Relaxed structures: InAs/Al0.5625Ga0.4375As0.5625Sb0.4375 on InP(001)

Each layer is strained to the substrate's lattice, and an alloy is one quasirandom cell.

A superlattice of the two layers (Al12As36Ga12In24Sb12), relaxed in r2SCAN:
96
Lattice="8.3226 0 0 0 8.3226 0 0 0 36.4734" pbc="T T T"
In 0.024 0.072 0.792
In 0.029 4.09 0.784
In 4.135 0.01 0.884
In 4.133 4.151 0.873
As 2.053 0.018 2.432
As 6.266 0.016 2.379
As 2.054 4.146 2.428
As 6.266 4.148 2.369
In 6.265 6.241 3.941
In 2.077 2.083 4.013
In 6.243 2.084 3.972
In 2.058 6.242 3.977
As 4.171 6.243 5.512
As 4.171 2.083 5.554
As 8.31 2.083 5.562
As 8.313 6.243 5.556
In 8.32 0 7.127
In 4.163 4.175 7.109
In 8.32 4.164 7.128
In 4.163 8.312 7.108
As 6.237 -0.001 8.688
As 2.085 4.165 8.689
As 6.237 4.165 8.687
As 2.085 8.322 8.69
In 2.082 2.082 10.265
In 6.241 2.083 10.254
In 2.081 6.242 10.267
In 6.24 6.243 10.255
As 4.169 2.084 11.831
As 8.315 2.083 11.835
As 4.169 6.241 11.829
As 8.314 6.242 11.828
In 4.178 0 13.396
In 4.178 4.163 13.403
In 8.306 4.168 13.407
In 8.306 8.319 13.402
As 2.084 4.173 14.945
As 2.084 8.313 14.937
As 6.239 4.171 15.009
As 6.237 8.315 14.999
In 2.077 2.078 16.482
In 2.103 6.247 16.518
In 6.241 2.076 16.569
In 6.227 6.249 16.6
As 0.04 2.074 18.106
As 4.117 2.079 18.107
As 0.043 6.248 18.119
As 4.124 6.248 18.176
Al 0.097 4.155 19.43
Ga 0.092 0.005 19.466
Ga 4.061 0.039 19.504
Ga 4.074 4.128 19.492
As 2.06 0.024 20.948
As 2.058 4.141 20.903
Sb 6.26 4.139 20.946
Sb 6.256 0.024 20.953
Ga 2.021 2.107 22.35
Al 2.072 6.22 22.252
Ga 6.343 2.081 22.544
Al 6.237 6.242 22.489
As 0.073 2.109 23.898
Sb 4.127 2.099 23.94
Sb 0.067 6.223 23.948
Sb 4.084 6.213 23.955
Al 0.117 0.131 25.349
Al 0.028 4.039 25.442
Ga 4.039 0.003 25.47
Al 4.147 4.15 25.581
As 2.036 0.037 26.876
Sb 6.266 0.027 26.861
As 2.043 4.123 26.877
As 6.288 4.114 26.875
Al 1.976 6.239 28.176
Ga 2.073 2.082 28.283
Al 6.371 6.134 28.296
Al 6.243 2.167 28.396
As 0.044 2.094 29.693
As 4.109 2.106 29.695
As 0.062 6.223 29.7
Sb 4.126 6.224 29.704
Ga 0.076 0.012 31.051
Ga 4.06 0.118 31.142
Al 0.121 4.148 31.069
Ga 4.036 4.05 31.189
As 2.038 0.041 32.554
Sb 6.261 0.043 32.575
As 2.034 4.122 32.605
Sb 6.268 4.115 32.571
Al 2.071 6.253 33.888
Ga 1.977 2.07 34.03
Al 6.219 6.237 34.088
Ga 6.372 2.082 34.197
Sb 4.134 2.075 35.546
Sb 0.042 6.246 35.544
As 0.055 2.076 35.582
Sb 4.088 6.248 35.562
